Relaxed structures from a DFT study of interstitial F at the 90° Shockley partial in Si (Fd-3m)

They can include metastable forms and reference structures, such as a clean host or a free molecule. Learned potentials proposed many of the starting structures, and made any amorphous part.

The defect in the dipole's cell (FSi576, charge +1), relaxed in r2SCAN:
577
Lattice="18.8602 -18.9094 0.0129 21.0645 18.9094 -0.0214 0 0 15.3992" pbc="T T T"
Si 19.653 -16.152 0.02
Si 21.839 -15.349 0.02
Si 15.092 -12.992 0.02
Si 21.746 -12.992 0.014
Si 17.31 -12.198 0.019
Si 23.929 -12.162 0.012
Si 10.556 -9.861 0.017
Si 17.271 -9.834 0.014
Si 23.903 -9.821 0.008
Si 19.495 -9.052 0.012
Si 19.519 -6.692 0.012
Si 26.129 -6.701 0.001
Si 8.26 -5.885 0.009
Si 15.07 -5.897 0.006
Si 21.746 -5.906 0.009
Si 28.34 -5.93 0.021
Si 28.383 -3.584 0.029
Si 15.161 -3.531 0.005
Si 21.844 -3.548 0.009
Si 3.683 -2.76 0.019
Si 17.432 -2.759 0.006
Si 24.079 -2.761 0.002
Si 17.721 -0.41 0.015
Si 1.089 0.394 0.031
Si 19.956 0.393 0
Si 20.223 2.744 0.016
Si 34.08 2.706 0.046
Si 7.343 2.789 0
Si 13.738 2.896 0.016
Si 29.343 3.439 0.034
Si 22.461 3.544 0.032
Si 15.946 3.608 0.008
Si 36.274 3.555 0.019
Si 29.376 5.832 0.025
Si 16.011 5.943 0.009
Si 22.609 5.901 0.004
Si 31.624 6.649 0.001
Si 18.222 6.713 0.004
Si 24.857 6.679 0.009
Si 24.891 9.046 0.002
Si 11.644 9.065 -0.01
Si 18.246 9.059 0.005
Si 13.848 9.829 0.024
Si 20.454 9.849 -0.001
Si 27.129 9.824 0.013
Si 20.422 12.204 -0.004
Si 27.105 12.201 -0.001
Si 16.022 12.941 -0.011
Si 22.632 12.993 -0.005
Si 22.539 15.351 -0.007
Si 18.111 16.131 -0.01
Si 3.354 -0.401 0.081
Si 7.631 0.426 0.071
Si 13.827 12.163 0.057
Si 30.598 -2.85 0.155
Si 13.343 0.614 0.263
Si 31.146 -0.609 0.664
Si 11.131 0.617 1.254
Si 33.349 -0.604 1.664
Si 11.717 -3.425 1.805
Si 10.576 2.868 1.759
Si 18.436 -12.987 1.941
Si 25.029 -12.96 1.922
Si 13.909 -12.253 1.939
Si 20.641 -12.197 1.937
Si 13.899 -9.861 1.93
Si 20.604 -9.842 1.933
Si 27.19 -9.82 1.907
Si 16.139 -9.062 1.939
Si 29.406 -9.093 1.925
Si 9.435 -9.041 1.943
Si 22.811 -9.043 1.934
Si 29.401 -6.773 1.932
Si 16.167 -6.686 1.941
Si 22.835 -6.693 1.932
Si 9.436 -6.637 1.93
Si 18.414 -5.909 1.937
Si 25.05 -5.911 1.925
Si 11.687 -5.824 1.869
Si 25.138 -3.56 1.927
Si 4.836 -3.538 1.947
Si 18.512 -3.545 1.94
Si 33.75 -2.896 1.929
Si 20.763 -2.755 1.93
Si 14.052 -2.701 1.909
Si 21.034 -0.403 1.913
Si 27.61 -0.431 1.881
Si 23.305 0.387 1.864
Si 37.72 0.401 1.917
Si 23.614 2.735 1.917
Si 4.085 2.758 1.933
Si 16.95 2.756 1.941
Si 32.747 3.387 1.93
Si 19.172 3.548 1.943
Si 25.914 3.489 1.908
Si 6.233 3.607 1.904
Si 12.707 3.733 1.92
Si 32.733 5.801 1.922
Si 19.292 5.903 1.93
Si 25.991 5.865 1.917
Si 12.733 6.04 1.93
Si 14.947 6.743 1.934
Si 21.517 6.698 1.929
Si 8.346 6.768 1.861
Si 28.271 9.028 1.936
Si 14.952 9.071 1.945
Si 21.554 9.057 1.927
Si 17.152 9.85 1.929
Si 23.779 9.844 1.926
Si 17.118 12.192 1.928
Si 23.756 12.209 1.923
Si 19.31 12.987 1.923
Si 25.98 13.005 1.925
Si 19.215 15.337 1.916
Si 21.401 16.14 1.916
Si 21.089 18.499 1.927
Si 16.354 -16.147 1.954
Si 18.549 -15.343 1.95
Si 31.593 -6.007 2.02
Si 27.354 -2.788 1.956
Si 7.058 -2.708 1.956
Si 14.52 -0.373 2.01
Si 4.484 0.411 2.001
Si 16.736 0.402 1.963
Si 30.39 2.643 2.025
Si 28.253 6.629 1.96
Si 31.575 -3.682 2.089
Si 6.796 -0.341 2.106
Si 29.808 0.339 2.317
Si 11.228 -0.342 3.46
Si 34.259 0.337 3.68
Si 9.469 3.684 3.694
Si 26.093 -9.069 3.838
Si 12.781 -9.031 3.846
Si 26.094 -6.742 3.849
Si 12.793 -6.632 3.824
Si 24.071 -2.762 3.847
Si 10.656 -2.649 3.753
Si 24.289 -0.408 3.82
Si 36.572 -0.418 3.785
Si 1.111 0.402 3.846
Si 26.507 0.368 3.771
Si 33.997 2.703 3.828
Si 13.675 2.784 3.827
Si 22.52 3.538 3.844
Si 36.223 3.533 3.836
Si 22.628 5.902 3.846
Si 9.452 6.008 3.764
Si 24.875 6.68 3.841
Si 24.912 9.057 3.844
Si 20.414 12.194 3.848
Si 27.148 12.25 3.845
Si 22.622 12.983 3.846
Si 22.522 15.339 3.841
Si 18.11 16.145 3.838
Si 19.668 -16.148 3.871
Si 21.849 -15.342 3.871
Si 15.076 -13.011 3.858
Si 21.744 -12.992 3.862
Si 17.299 -12.213 3.861
Si 23.934 -12.194 3.857
Si 10.553 -9.871 3.862
Si 23.895 -9.851 3.855
Si 17.268 -9.849 3.858
Si 19.493 -9.061 3.857
Si 19.522 -6.702 3.856
Si 28.308 -6.039 3.853
Si 15.054 -5.87 3.863
Si 21.745 -5.907 3.855
Si 8.323 -5.805 3.863
Si 28.33 -3.732 3.863
Si 21.844 -3.552 3.85
Si 34.818 -3.61 3.88
Si 15.123 -3.493 3.869
Si 8.31 -3.39 3.853
Si 3.658 -2.77 3.864
Si 17.416 -2.744 3.866
Si 3.341 -0.409 3.87
Si 17.713 -0.394 3.921
Si 13.422 0.426 3.9
Si 19.985 0.395 3.871
Si 20.266 2.746 3.854
Si 26.987 2.694 3.871
Si 7.298 2.892 3.856
Si 15.887 3.558 3.858
Si 29.363 5.821 3.912
Si 15.988 5.909 3.859
Si 31.615 6.635 3.853
Si 18.204 6.692 3.852
Si 11.642 6.777 3.851
Si 18.235 9.041 3.85
Si 11.638 9.097 3.858
Si 13.855 9.822 3.878
Si 20.444 9.838 3.851
Si 27.151 9.858 3.852
Si 13.84 12.145 3.911
Si 16.019 12.958 3.862
Si 30.464 -2.868 4.025
Si 29.326 3.423 3.973
Si 7.705 0.602 4.123
Si 29.907 -0.617 4.529
Si 9.906 0.608 5.124
Si 27.69 -0.618 5.515
Si 10.443 2.852 5.628
Si 11.707 -3.435 5.737
Si 33.417 -0.431 5.714
Si 37.705 0.393 5.704
Si 8.36 6.749 5.713
Si 21.11 18.507 5.742
Si 16.322 -16.156 5.779
Si 18.526 -15.356 5.788
Si 18.424 -12.998 5.788
Si 25.028 -12.945 5.796
Si 13.952 -12.205 5.781
Si 20.632 -12.208 5.787
Si 20.593 -9.853 5.785
Si 13.921 -9.83 5.768
Si 27.197 -9.828 5.759
Si 22.8 -9.061 5.779
Si 29.401 -9.062 5.794
Si 9.433 -9.048 5.787
Si 16.156 -9.047 5.78
Si 16.181 -6.681 5.777
Si 22.817 -6.715 5.78
Si 29.397 -6.739 5.802
Si 9.435 -6.647 5.784
Si 31.6 -5.995 5.845
Si 18.425 -5.907 5.779
Si 25.027 -5.946 5.774
Si 11.681 -5.832 5.761
Si 4.821 -3.555 5.78
Si 25.085 -3.611 5.776
Si 18.527 -3.548 5.777
Si 27.294 -2.899 5.767
Si 20.777 -2.754 5.777
Si 33.704 -2.793 5.784
Si 7.028 -2.711 5.77
Si 14.012 -2.696 5.816
Si 21.054 -0.405 5.787
Si 4.323 0.405 5.821
Si 16.576 0.407 5.841
Si 23.293 0.4 5.766
Si 16.941 2.75 5.78
Si 23.596 2.748 5.779
Si 4.089 2.77 5.783
Si 19.174 3.541 5.768
Si 25.875 3.526 5.776
Si 32.871 3.51 5.784
Si 6.243 3.629 5.801
Si 12.653 3.587 5.754
Si 12.701 5.932 5.761
Si 19.291 5.899 5.775
Si 25.976 5.892 5.777
Si 32.796 5.882 5.771
Si 14.912 6.7 5.784
Si 21.521 6.688 5.771
Si 28.231 6.666 5.803
Si 14.935 9.04 5.799
Si 21.554 9.048 5.772
Si 28.262 9.05 5.784
Si 17.142 9.82 5.776
Si 23.78 9.832 5.769
Si 17.12 12.161 5.773
Si 23.752 12.197 5.767
Si 19.306 12.987 5.77
Si 25.973 12.99 5.769
Si 19.218 15.343 5.765
Si 21.407 16.144 5.766
Si 31.577 -3.671 5.9
Si 6.529 -0.376 5.883
Si 14.255 -0.334 5.945
Si 30.644 2.679 5.881
Si 31.231 0.372 6.174
Si 9.814 -0.374 7.308
Si 26.761 0.32 7.529
Si 10.407 -2.682 7.595
Si 24.437 -0.419 7.634
Si 34.527 0.366 7.6
Si 9.465 3.677 7.587
Si 9.443 6 7.641
Si 19.653 -16.152 7.716
Si 21.839 -15.349 7.718
Si 15.089 -12.993 7.709
Si 21.746 -12.992 7.712
Si 17.308 -12.199 7.714
Si 23.929 -12.162 7.711
Si 10.556 -9.861 7.713
Si 17.27 -9.835 7.71
Si 23.902 -9.821 7.707
Si 12.792 -9.051 7.695
Si 19.494 -9.052 7.71
Si 26.109 -9.04 7.684
Si 12.815 -6.666 7.673
Si 19.519 -6.693 7.709
Si 26.128 -6.701 7.698
Si 8.261 -5.885 7.708
Si 15.07 -5.897 7.703
Si 21.747 -5.905 7.706
Si 28.338 -5.93 7.723
Si 28.38 -3.583 7.731
Si 34.809 -3.63 7.686
Si 8.185 -3.511 7.697
Si 15.161 -3.531 7.701
Si 21.845 -3.547 7.706
Si 3.683 -2.76 7.719
Si 17.433 -2.759 7.701
Si 24.08 -2.761 7.698
Si 17.722 -0.409 7.707
Si 36.735 -0.415 7.663
Si 1.089 0.395 7.729
Si 19.956 0.394 7.685
Si 20.232 2.744 7.697
Si 27.032 2.676 7.659
Si 34.065 2.705 7.688
Si 7.343 2.789 7.701
Si 13.738 2.896 7.714
Si 29.347 3.444 7.742
Si 22.474 3.543 7.685
Si 15.946 3.608 7.704
Si 36.262 3.554 7.695
Si 29.376 5.836 7.71
Si 16.012 5.943 7.707
Si 22.613 5.901 7.703
Si 31.624 6.648 7.694
Si 11.646 6.743 7.682
Si 18.222 6.712 7.7
Si 24.86 6.679 7.7
Si 24.893 9.046 7.701
Si 11.644 9.066 7.69
Si 18.246 9.058 7.703
Si 13.848 9.83 7.725
Si 20.454 9.849 7.696
Si 27.13 9.826 7.711
Si 20.423 12.204 7.695
Si 27.105 12.202 7.7
Si 16.02 12.944 7.689
Si 22.632 12.993 7.693
Si 22.54 15.352 7.691
Si 18.108 16.131 7.689
Si 3.354 -0.401 7.78
Si 7.631 0.426 7.771
Si 13.826 12.164 7.758
Si 30.592 -2.846 7.86
Si 13.343 0.614 7.961
Si 31.13 -0.599 8.366
Si 11.132 0.617 8.954
Si 33.34 -0.597 9.364
Si 11.717 -3.424 9.504
Si 23.28 0.37 9.548
Si 10.577 2.868 9.459
Si 25.832 3.506 9.542
Si 16.346 -16.147 9.638
Si 18.543 -15.344 9.642
Si 18.434 -12.988 9.637
Si 25.029 -12.96 9.622
Si 13.922 -12.247 9.634
Si 20.64 -12.198 9.635
Si 13.904 -9.856 9.627
Si 20.603 -9.843 9.631
Si 27.189 -9.818 9.606
Si 16.142 -9.061 9.637
Si 29.406 -9.092 9.625
Si 9.437 -9.04 9.639
Si 22.81 -9.044 9.632
Si 29.401 -6.772 9.632
Si 16.166 -6.685 9.639
Si 22.834 -6.695 9.63
Si 9.436 -6.636 9.629
Si 18.412 -5.911 9.635
Si 25.051 -5.914 9.623
Si 11.688 -5.823 9.567
Si 25.135 -3.562 9.625
Si 4.836 -3.537 9.648
Si 18.505 -3.548 9.636
Si 33.748 -2.889 9.628
Si 20.754 -2.762 9.625
Si 14.053 -2.701 9.606
Si 21.013 -0.409 9.604
Si 27.6 -0.417 9.579
Si 37.72 0.401 9.612
Si 23.55 2.725 9.604
Si 4.082 2.759 9.633
Si 16.954 2.756 9.634
Si 32.824 3.396 9.608
Si 19.177 3.547 9.628
Si 6.232 3.608 9.604
Si 12.71 3.732 9.62
Si 32.75 5.811 9.609
Si 19.29 5.902 9.627
Si 25.984 5.878 9.624
Si 12.734 6.039 9.63
Si 28.259 6.627 9.644
Si 14.948 6.742 9.633
Si 21.514 6.698 9.624
Si 8.345 6.769 9.561
Si 28.27 9.03 9.636
Si 14.953 9.07 9.644
Si 21.553 9.058 9.625
Si 17.152 9.849 9.628
Si 23.778 9.846 9.622
Si 17.118 12.192 9.626
Si 23.756 12.21 9.622
Si 19.311 12.987 9.621
Si 25.98 13.005 9.625
Si 19.216 15.337 9.614
Si 21.401 16.141 9.614
Si 21.09 18.5 9.625
Si 31.592 -6.004 9.721
Si 27.355 -2.783 9.661
Si 7.058 -2.708 9.655
Si 14.522 -0.373 9.707
Si 4.484 0.412 9.7
Si 16.738 0.401 9.658
Si 30.505 2.638 9.669
Si 31.573 -3.677 9.791
Si 6.796 -0.341 9.806
Si 29.804 0.354 10.037
Si 11.23 -0.342 11.16
Si 34.268 0.333 11.379
Si 9.469 3.684 11.394
Si 26.092 -9.069 11.538
Si 12.796 -9.018 11.545
Si 26.094 -6.742 11.549
Si 12.798 -6.623 11.523
Si 21.808 -3.584 11.55
Si 24.028 -2.825 11.546
Si 10.657 -2.65 11.452
Si 24.179 -0.49 11.517
Si 36.579 -0.419 11.483
Si 26.38 0.226 11.464
Si 1.11 0.403 11.545
Si 34.03 2.701 11.532
Si 13.679 2.783 11.526
Si 22.489 3.543 11.543
Si 36.245 3.534 11.536
Si 22.615 5.905 11.545
Si 9.452 6.009 11.463
Si 24.861 6.688 11.54
Si 18.235 9.04 11.549
Si 24.907 9.064 11.543
Si 20.414 12.194 11.547
Si 27.148 12.25 11.545
Si 22.621 12.983 11.545
Si 22.522 15.34 11.54
Si 18.114 16.143 11.537
Si 19.66 -16.148 11.568
Si 21.843 -15.343 11.569
Si 15.081 -13.01 11.558
Si 21.742 -12.992 11.561
Si 17.302 -12.214 11.56
Si 23.932 -12.194 11.556
Si 17.266 -9.852 11.558
Si 23.894 -9.851 11.554
Si 10.569 -9.845 11.561
Si 19.489 -9.069 11.557
Si 19.51 -6.713 11.555
Si 28.308 -6.038 11.553
Si 15.058 -5.866 11.562
Si 21.731 -5.929 11.554
Si 8.323 -5.805 11.563
Si 28.331 -3.729 11.565
Si 34.821 -3.61 11.576
Si 15.123 -3.491 11.568
Si 8.31 -3.39 11.553
Si 3.658 -2.769 11.563
Si 17.414 -2.744 11.565
Si 3.34 -0.408 11.569
Si 17.709 -0.395 11.62
Si 13.425 0.426 11.599
Si 19.978 0.392 11.57
Si 26.452 2.551 11.57
Si 20.244 2.744 11.552
Si 7.298 2.892 11.555
Si 15.894 3.556 11.556
Si 15.989 5.908 11.558
Si 29.405 5.898 11.612
Si 18.204 6.69 11.551
Si 31.67 6.668 11.552
Si 11.643 6.776 11.551
Si 11.639 9.095 11.557
Si 13.856 9.82 11.576
Si 20.443 9.838 11.55
Si 27.15 9.856 11.552
Si 13.842 12.143 11.608
Si 16.021 12.957 11.56
Si 30.462 -2.86 11.728
Si 29.824 3.574 11.685
Si 7.705 0.602 11.822
F 28.231 2.74 11.776
Si 29.893 -0.607 12.239
Si 9.907 0.607 12.823
Si 27.671 -0.611 13.222
Si 10.445 2.851 13.327
Si 11.707 -3.435 13.438
Si 33.435 -0.44 13.413
Si 37.708 0.393 13.405
Si 8.36 6.749 13.413
Si 21.112 18.507 13.442
Si 16.322 -16.157 13.49
Si 18.526 -15.357 13.493
Si 18.424 -12.999 13.49
Si 25.027 -12.945 13.495
Si 13.972 -12.192 13.486
Si 20.631 -12.209 13.488
Si 20.591 -9.854 13.486
Si 13.929 -9.82 13.471
Si 27.197 -9.828 13.459
Si 22.799 -9.063 13.48
Si 29.401 -9.063 13.493
Si 9.433 -9.049 13.489
Si 16.162 -9.043 13.482
Si 16.181 -6.678 13.478
Si 22.814 -6.718 13.482
Si 29.398 -6.74 13.501
Si 9.434 -6.647 13.484
Si 25.027 -5.951 13.476
Si 31.602 -5.997 13.541
Si 18.424 -5.908 13.481
Si 11.682 -5.832 13.462
Si 4.82 -3.554 13.479
Si 18.519 -3.551 13.48
Si 25.08 -3.617 13.479
Si 27.29 -2.899 13.466
Si 20.766 -2.762 13.481
Si 33.712 -2.801 13.484
Si 7.028 -2.711 13.47
Si 14.013 -2.696 13.517
Si 21.032 -0.412 13.494
Si 4.322 0.406 13.521
Si 16.578 0.407 13.545
Si 23.267 0.381 13.478
Si 16.941 2.749 13.484
Si 23.506 2.737 13.501
Si 4.086 2.77 13.482
Si 19.173 3.54 13.478
Si 25.755 3.542 13.548
Si 32.978 3.536 13.52
Si 6.241 3.629 13.499
Si 12.656 3.586 13.453
Si 12.702 5.931 13.461
Si 19.287 5.899 13.476
Si 25.96 5.901 13.471
Si 32.821 5.901 13.485
Si 14.913 6.699 13.483
Si 21.515 6.689 13.474
Si 28.231 6.656 13.519
Si 14.936 9.039 13.498
Si 21.552 9.049 13.472
Si 28.259 9.046 13.483
Si 17.143 9.818 13.475
Si 23.778 9.833 13.472
Si 17.121 12.16 13.471
Si 23.751 12.198 13.467
Si 19.307 12.986 13.47
Si 25.973 12.99 13.469
Si 19.22 15.343 13.465
Si 21.407 16.144 13.466
Si 31.581 -3.674 13.596
Si 6.529 -0.376 13.582
Si 14.257 -0.334 13.646
Si 30.789 2.694 13.666
Si 31.255 0.356 13.87
Si 9.814 -0.374 15.007
Si 26.755 0.322 15.238
Si 10.407 -2.682 15.295
Si 24.434 -0.419 15.34
Si 34.533 0.366 15.304
Si 9.465 3.677 15.285
Si 9.443 5.999 15.34
Si 12.792 -9.05 15.397
Si 26.11 -9.04 15.385
Si 12.815 -6.666 15.374
Si 34.813 -3.635 15.387
Si 8.185 -3.511 15.397
Si 36.74 -0.415 15.364
Si 27.023 2.677 15.354
Si 11.646 6.743 15.381
